Relaxed crystal structures

SiO(NO3)2 (Fmmm), relaxed in r2SCAN+rVV10:
{"group": "Fmmm", "cell": {"a": 3.285, "b": 9.469, "c": 18.923}, "sites": [["Si", "4a", 0, 0, 0], ["N", "8i", 0, 0, 0.1213], ["O", "4b", 0, 0, 0.5], ["O", "8i", 0, 0, 0.1838], ["O", "16m", 0, 0.1128, 0.0819]]}

SiO(NO3)2 (R-3m), relaxed in r2SCAN+rVV10:
{"group": "R-3m", "cell": {"a": 5.281, "c": 60.439}, "sites": [["Si", "6c", 0, 0, 0.3599], ["Si", "6c", 0, 0, 0.3065], ["O", "6c", 0, 0, 0.3332], ["O", "18h", 0.4998, 0.5002, 0.0354], ["N", "6c", 0, 0, 0.0867], ["O", "6c", 0, 0, 0.0682], ["O", "6c", 0, 0, 0.1051], ["N", "6c", 0, 0, 0.4206], ["O", "18h", 0.4705, 0.5295, 0.0872], ["N", "6c", 0, 0, 0.4733], ["O", "18h", 0.1963, 0.8037, 0.14], ["N", "6c", 0, 0, 0.1933], ["O", "6c", 0, 0, 0.1748], ["O", "6c", 0, 0, 0.2118]]}

SiO(NO3)2 (P21), relaxed in r2SCAN+rVV10:
{"group": "P2_1", "cell": {"a": 5.112, "b": 5.318, "c": 9.129, "beta": 100.67}, "sites": [["Si", "2a", 0.1564, 0, -0.0229], ["O", "2a", 0.0301, 0.2711, -0.0065], ["O", "2a", 0.4575, 0.9737, 0.0851], ["O", "2a", 0.259, 0.9655, 0.8157], ["N", "2a", 0.4652, 0.9951, 0.2429], ["N", "2a", 0.0589, 0.9898, 0.6812], ["O", "2a", 0.2568, 0.048, 0.2779], ["O", "2a", 0.8403, 0.0451, 0.7015], ["O", "2a", 0.6787, 0.9572, 0.3163], ["O", "2a", 0.1423, 0.9507, 0.5708]]}

SiO(NO3)2 (P-1), relaxed in r2SCAN+rVV10:
{"group": "P-1", "cell": {"a": 5.263, "b": 5.266, "c": 21.643, "alpha": 90.37, "beta": 87.02, "gamma": 119.78}, "sites": [["Si", "2i", 0.3126, 0.6573, 0.0744], ["Si", "2i", 0.3534, 0.6739, 0.9251], ["O", "2i", 0.3334, 0.66, -0.0002], ["O", "2i", 0.4742, -0.0114, 0.0981], ["O", "2i", 0.4676, 0.4844, 0.1008], ["O", "2i", -0.0266, 0.4911, 0.0994], ["O", "2i", -0.0091, -0.0042, 0.0279], ["N", "2i", 0.1521, 0.4225, 0.2536], ["N", "2i", 0.127, 0.1033, 0.216], ["O", "2i", 0.3716, 0.5546, 0.2801], ["O", "2i", 0.9122, -0.0268, 0.1881], ["O", "2i", -0.0517, 0.454, 0.2456], ["O", "2i", 0.3316, 0.0735, 0.2247], ["N", "2i", 0.4165, 0.4154, 0.4126], ["N", "2i", 0.3727, 0.1064, 0.3675], ["O", "2i", 0.6537, 0.5519, 0.432], ["O", "2i", 0.1305, 0.9617, 0.3511], ["O", "2i", 0.2003, 0.4337, 0.4165], ["O", "2i", 0.5911, 0.093, 0.3616], ["O", "2i", 0.6284, 0.0419, 0.5024]]}

SiO(NO3)2 (P-1), relaxed in r2SCAN+rVV10:
{"group": "P-1", "cell": {"a": 5.246, "b": 5.29, "c": 22.007, "alpha": 86.71, "beta": 76.11, "gamma": 119.69}, "sites": [["Si", "2i", 0.2192, 0.5922, 0.077], ["Si", "2i", 0.4509, 0.7431, 0.9226], ["O", "2i", 0.3394, 0.6654, -0.0002], ["O", "2i", 0.3463, 0.9, 0.102], ["O", "2i", 0.3401, 0.395, 0.1043], ["O", "2i", 0.8476, 0.4012, 0.1019], ["O", "2i", 0.9552, 0.9707, 0.0289], ["N", "2i", -0.164, 0.194, 0.2585], ["N", "2i", -0.1437, -0.0985, 0.2238], ["O", "2i", 0.0081, 0.2949, 0.289], ["O", "2i", 0.6896, 0.8006, 0.1921], ["O", "2i", 0.6549, 0.2417, 0.2455], ["O", "2i", 0.0366, 0.855, 0.2378], ["O", "2i", 0.2359, 0.1058, 0.4039], ["N", "2i", 0.0388, 0.213, 0.4426], ["N", "2i", 1.08, 0.8314, 0.3772], ["O", "2i", 0.1714, 0.3524, 0.4772], ["O", "2i", 1.2666, 0.7672, 0.3561], ["O", "2i", 0.8059, 0.1543, 0.4328], ["O", "2i", 0.8165, 0.7228, 0.3815]]}

SiO(NO3)2 (P-1), relaxed in r2SCAN+rVV10:
{"group": "P-1", "cell": {"a": 5.263, "b": 5.254, "c": 43.062, "alpha": 88.86, "beta": 84.93, "gamma": 119.58}, "sites": [["Si", "2i", 0.4194, 0.0525, 0.1488], ["Si", "2i", 0.5003, 0.1051, 0.0735], ["Si", "2i", 0.7545, 0.7202, 0.149], ["Si", "2i", 0.8351, 0.7728, 0.0735], ["O", "2i", 0.4601, 0.076, 0.1112], ["O", "2i", 0.7951, 0.7495, 0.1112], ["O", "2i", 0.5748, 0.3777, 0.1609], ["O", "2i", 0.5684, 0.873, 0.1619], ["O", "2i", 0.0738, 0.8795, 0.1614], ["O", "2i", 0.6815, 0.4473, 0.0612], ["O", "2i", 0.6813, 0.9478, 0.0607], ["O", "2i", 0.1811, 0.9493, 0.061], ["O", "2i", 0.1108, 0.4018, 0.1254], ["O", "2i", 0.1431, 0.4234, 0.0971], ["O", "2i", 0.2599, 0.5449, 0.017], ["O", "2i", 0.1537, 0.313, 1.0053], ["N", "2i", 0.2101, 0.7753, 0.239], ["N", "2i", 0.1936, 0.4631, 0.2202], ["O", "2i", 0.427, 0.9057, 0.2515], ["O", "2i", -0.0139, 0.3395, 0.2062], ["O", "2i", 0.0047, 0.8051, 0.2358], ["O", "2i", 0.3953, 0.4303, 0.2246], ["N", "2i", 0.4022, 0.7386, 0.318], ["N", "2i", 0.3697, 0.4287, 0.2974], ["O", "2i", 0.6321, 0.8718, 0.328], ["O", "2i", 0.1363, 0.2903, 0.2882], ["O", "2i", 0.1901, 0.7636, 0.3182], ["O", "2i", 0.5857, 0.4099, 0.2962], ["N", "2i", 0.655, 0.705, 0.3947], ["N", "2i", 0.623, 0.3947, 0.3742], ["O", "2i", -0.1155, 0.8381, 0.4048], ["O", "2i", 0.3946, 0.263, 0.3638], ["O", "2i", 0.4429, 0.7297, 0.3948], ["O", "2i", 0.834, 0.3683, 0.3743], ["N", "2i", 0.8949, 0.6719, 0.4717], ["N", "2i", 0.8628, 0.3612, 0.4513], ["O", "2i", 0.1242, 0.805, 0.4819], ["O", "2i", 0.6334, 0.2281, 0.4411], ["O", "2i", 0.683, 0.6971, 0.4718], ["O", "2i", 0.0747, 0.3361, 0.4512]]}

SiO(NO3)2 (P1), relaxed in r2SCAN+rVV10:
{"group": "P1", "cell": {"a": 5.285, "b": 9.115, "c": 21.179, "alpha": 89.8, "beta": 83.17, "gamma": 89.8}, "sites": [["Si", "1a", 0.982, 0.321, 0.0712], ["Si", "1a", 0.9821, 0.6559, 0.0712], ["Si", "1a", 0.4842, 0.1556, 0.0713], ["Si", "1a", 0.4831, 0.821, 0.0704], ["Si", "1a", 0.0553, 0.3216, 0.9178], ["Si", "1a", 0.0564, 0.6567, 0.9176], ["Si", "1a", 0.5567, 0.1565, 0.9178], ["Si", "1a", 0.5558, 0.8219, 0.9171], ["O", "1a", 0.0164, 0.3189, -0.0055], ["O", "1a", 0.0192, 0.6584, -0.0056], ["O", "1a", 0.5226, 0.1574, -0.0054], ["O", "1a", 0.5199, 0.8197, -0.0061], ["O", "1a", 0.4733, 0.9878, 0.0954], ["O", "1a", 0.9674, 0.4883, 0.0953], ["O", "1a", 0.2227, 0.2399, 0.0966], ["O", "1a", 0.7203, 0.2384, 0.0978], ["O", "1a", 0.2197, 0.7397, 0.0965], ["O", "1a", 0.7198, 0.7387, 0.0969], ["O", "1a", 0.5678, -0.0104, 0.8926], ["O", "1a", 0.0688, 0.4893, 0.8931], ["O", "1a", 0.3178, 0.239, 0.8926], ["O", "1a", 0.8182, 0.2394, 0.8918], ["O", "1a", 0.3179, 0.7395, 0.8919], ["O", "1a", 0.8184, 0.7391, 0.8915], ["O", "1a", 1.0069, 0.9893, 0.0233], ["O", "1a", 0.0336, -0.0113, 0.9659], ["O", "1a", 0.5038, 0.4891, 0.0235], ["O", "1a", 0.5327, 0.4888, 0.9661], ["O", "1a", 0.9462, -0.033, 0.777], ["O", "1a", 0.1094, -0.0062, 0.8104], ["O", "1a", 0.7925, 0.4873, 0.7802], ["O", "1a", 0.5999, 0.4859, 0.817], ["N", "1a", 0.3787, -0.1071, 0.2548], ["N", "1a", 1.0743, -0.1064, 0.2234], ["O", "1a", 0.1699, 0.3015, 0.2432], ["O", "1a", 0.9515, 0.7878, 0.239], ["O", "1a", 0.5023, 0.9989, 0.2405], ["O", "1a", 1.0419, -0.001, 0.1925], ["N", "1a", 0.305, 0.4019, 0.2269], ["N", "1a", 0.6054, 0.3952, 0.2577], ["O", "1a", 0.409, 0.7857, 0.2851], ["O", "1a", 0.7396, 0.493, 0.2381], ["O", "1a", 0.626, 0.294, 0.2923], ["O", "1a", 1.2892, 0.5062, 0.194], ["N", "1a", 0.9409, 0.1434, 0.3721], ["N", "1a", 0.613, 0.139, 0.4062], ["O", "1a", 1.0565, 0.2427, 0.3905], ["O", "1a", 0.5011, 0.0384, 0.3878], ["O", "1a", 0.9929, 0.0452, 0.3362], ["O", "1a", 0.558, 0.2383, 0.4413], ["N", "1a", 0.9421, 0.6469, 0.375], ["N", "1a", 0.6099, 0.6436, 0.4052], ["O", "1a", 1.0492, 0.7491, 0.3939], ["O", "1a", 0.5, 0.5433, 0.3856], ["O", "1a", 1.0037, 0.5461, 0.3416], ["O", "1a", 0.5497, 0.7421, 0.4403], ["N", "1a", 0.3565, -0.108, 0.554], ["N", "1a", 1.0617, 0.89, 0.5196], ["O", "1a", 0.4891, -0.0078, 0.5363], ["O", "1a", 0.9311, 0.7888, 0.537], ["O", "1a", 0.3747, 0.7921, 0.5893], ["O", "1a", 1.0419, -0.0091, 0.485], ["N", "1a", 0.3615, 0.3944, 0.5519], ["N", "1a", 1.0624, 0.3913, 0.5194], ["O", "1a", 0.4904, 0.495, 0.5326], ["O", "1a", 0.9316, 0.2911, 0.5383], ["O", "1a", 0.3853, 0.2953, 0.5871], ["O", "1a", 1.0404, 0.4904, 0.4841], ["N", "1a", 0.8537, 0.1446, 0.6673], ["N", "1a", 0.5262, 0.1343, 0.7019], ["O", "1a", 0.9643, 0.2431, 0.6879], ["O", "1a", 0.4129, 0.0378, 0.6804], ["O", "1a", 0.9096, 0.05, 0.6298], ["O", "1a", 0.4725, 0.2249, 0.7414], ["N", "1a", 0.757, 0.6431, 0.6656], ["N", "1a", 0.4312, 0.6371, 0.7026], ["O", "1a", 0.8687, 0.7466, 0.6815], ["O", "1a", 0.3157, 0.5361, 0.6853], ["O", "1a", 0.8109, 0.5415, 0.6318], ["O", "1a", 0.3808, 0.7337, 0.7394]]}

SiO(NO3)2 (Pc), relaxed in r2SCAN+rVV10:
{"group": "Pc", "cell": {"a": 21.651, "b": 9.137, "c": 5.263, "beta": 88.21}, "sites": [["Si", "2a", 0.0744, 0.5838, -0.0008], ["Si", "2a", 0.0733, 0.9164, 0], ["Si", "2a", 0.9254, 0.5841, 0.0176], ["Si", "2a", 0.9241, 0.9164, 0.0202], ["O", "2a", -0.0003, 0.5869, 0.0083], ["O", "2a", -0.0012, 0.9159, 0.0103], ["O", "2a", 0.0993, 0.2491, 0.4919], ["O", "2a", 0.0979, 0.5026, 0.2487], ["O", "2a", 0.0983, -0.0005, 0.2472], ["O", "2a", 0.8994, 0.2504, 0.5254], ["O", "2a", 0.901, 0.4979, 0.2686], ["O", "2a", 0.8996, 0.0008, 0.2726], ["O", "2a", 0.0275, 0.2496, 0.0051], ["O", "2a", 0.9717, 0.2501, 0.013], ["O", "2a", 0.7907, 0.3581, 0.9942], ["O", "2a", 0.8219, 0.2527, 0.0415], ["N", "2a", 0.2419, 0.2867, 0.3911], ["N", "2a", 0.2147, 0.2061, 0.1011], ["O", "2a", 0.2245, 0.408, 0.4266], ["O", "2a", 0.2348, 0.0868, 1.0662], ["O", "2a", 0.2736, 0.2043, 0.5037], ["O", "2a", 0.1812, 0.2837, -0.0119], ["N", "2a", 0.4041, 0.2627, 0.6187], ["N", "2a", 0.3642, 0.2432, 0.9221], ["O", "2a", 0.3909, 0.3718, 0.5113], ["O", "2a", 0.3783, 0.1355, 1.0323], ["O", "2a", 0.4375, 0.1625, 0.5718], ["O", "2a", 0.3296, 0.3415, 0.9677], ["N", "2a", 0.5593, 0.2604, 0.3967], ["N", "2a", 0.52, 0.2397, 0.1024], ["O", "2a", 0.5449, 0.3687, 0.508], ["O", "2a", 0.5342, 0.1314, 0.991], ["O", "2a", 0.5934, 0.1618, 0.4359], ["O", "2a", 0.4858, 0.3383, 0.0632], ["N", "2a", 0.7185, 0.249, 0.5817], ["N", "2a", 0.6751, 0.2342, 0.8795], ["O", "2a", 0.705, 0.3544, 0.463], ["O", "2a", 0.6869, 0.1262, 0.9931], ["O", "2a", 0.7541, 0.1518, 0.5498], ["O", "2a", 0.6417, 0.3356, 0.9185]]}

SiO(NO3)2 (R-3m), relaxed in HSE06+D3:
{"group": "R-3m", "cell": {"a": 5.29, "c": 63.298}, "sites": [["Si", "6c", 0, 0, 0.3586], ["Si", "6c", 0, 0, 0.3078], ["O", "6c", 0, 0, 0.3333], ["O", "18h", 0.4998, 0.5002, 0.0337], ["N", "6c", 0, 0, 0.0855], ["O", "6c", 0, 0, 0.068], ["O", "6c", 0, 0, 0.1029], ["N", "6c", 0, 0, 0.4191], ["O", "18h", 0.4689, 0.5311, 0.0857], ["N", "6c", 0, 0, 0.4729], ["O", "18h", 0.1978, 0.8022, 0.1396], ["N", "6c", 0, 0, 0.1937], ["O", "6c", 0, 0, 0.1763], ["O", "6c", 0, 0, 0.2112]]}

SiO(NO3)2 (P-1), relaxed in HSE06+D3:
{"group": "P-1", "cell": {"a": 5.28, "b": 5.272, "c": 23.765, "alpha": 92.62, "beta": 83.42, "gamma": 119.97}, "sites": [["Si", "2i", 0.2949, 0.6603, 0.0681], ["Si", "2i", 0.371, 0.6706, 0.9316], ["O", "2i", 0.3328, 0.6609, -0.0001], ["O", "2i", 0.451, -0.007, 0.0898], ["O", "2i", 0.4449, 0.4893, 0.0915], ["O", "2i", -0.0502, 0.4949, 0.0907], ["O", "2i", -0.0153, -0.0028, 0.0252], ["N", "2i", 0.0772, 0.4015, 0.2431], ["N", "2i", 0.0575, 0.0993, 0.2064], ["O", "2i", 0.2897, 0.5273, 0.2669], ["O", "2i", 0.8486, -0.0235, 0.1816], ["O", "2i", -0.1239, 0.4339, 0.2382], ["O", "2i", 0.2574, 0.0658, 0.2121], ["N", "2i", 0.3478, 0.3877, 0.4], ["N", "2i", 0.3109, 0.0935, 0.3578], ["O", "2i", 0.5756, 0.5125, 0.4188], ["O", "2i", 0.0799, 0.9637, 0.3404], ["O", "2i", 0.1387, 0.4151, 0.4032], ["O", "2i", 0.5222, 0.0696, 0.3536], ["O", "2i", 0.6232, 0.05, 0.5054]]}

SiO(NO3)2 (P-1), relaxed in r2SCAN+rVV10:
{"group": "P-1", "cell": {"a": 5.252, "b": 5.254, "c": 20.782, "alpha": 88.51, "beta": 97.2, "gamma": 118.54}, "sites": [["Si", "2i", 0.1238, 0.3186, 0.4221], ["Si", "2i", 0.2127, 0.3452, 0.5785], ["N", "2i", 0.0939, 0.2705, 0.0749], ["N", "2i", 0.2195, 0.5003, 0.7694], ["N", "2i", 0.2123, 0.968, 0.2764], ["N", "2i", 0.4371, 0.0789, 0.9108], ["O", "2i", 0.0577, 0.0173, 0.6036], ["O", "2i", 0.0572, 0.516, 0.6047], ["O", "2i", 0.08, 0.6713, 0.2296], ["O", "2i", 0.0969, 0.1085, 0.2631], ["O", "2i", 0.1657, 0.3305, 0.5003], ["O", "2i", 0.1681, 0.2795, 0.1301], ["O", "2i", 0.1889, 0.3205, 0.0255], ["O", "2i", 0.2738, 0.8313, 0.9412], ["O", "2i", 0.3187, 0.7177, 0.8031], ["O", "2i", 0.3415, 0.4228, 0.7354], ["O", "2i", 0.3098, 0.865, 0.0874], ["O", "2i", 0.3228, 0.2183, 0.8873], ["O", "2i", 0.4082, 0.9815, 0.313], ["O", "2i", 0.4408, 0.481, 0.397]]}
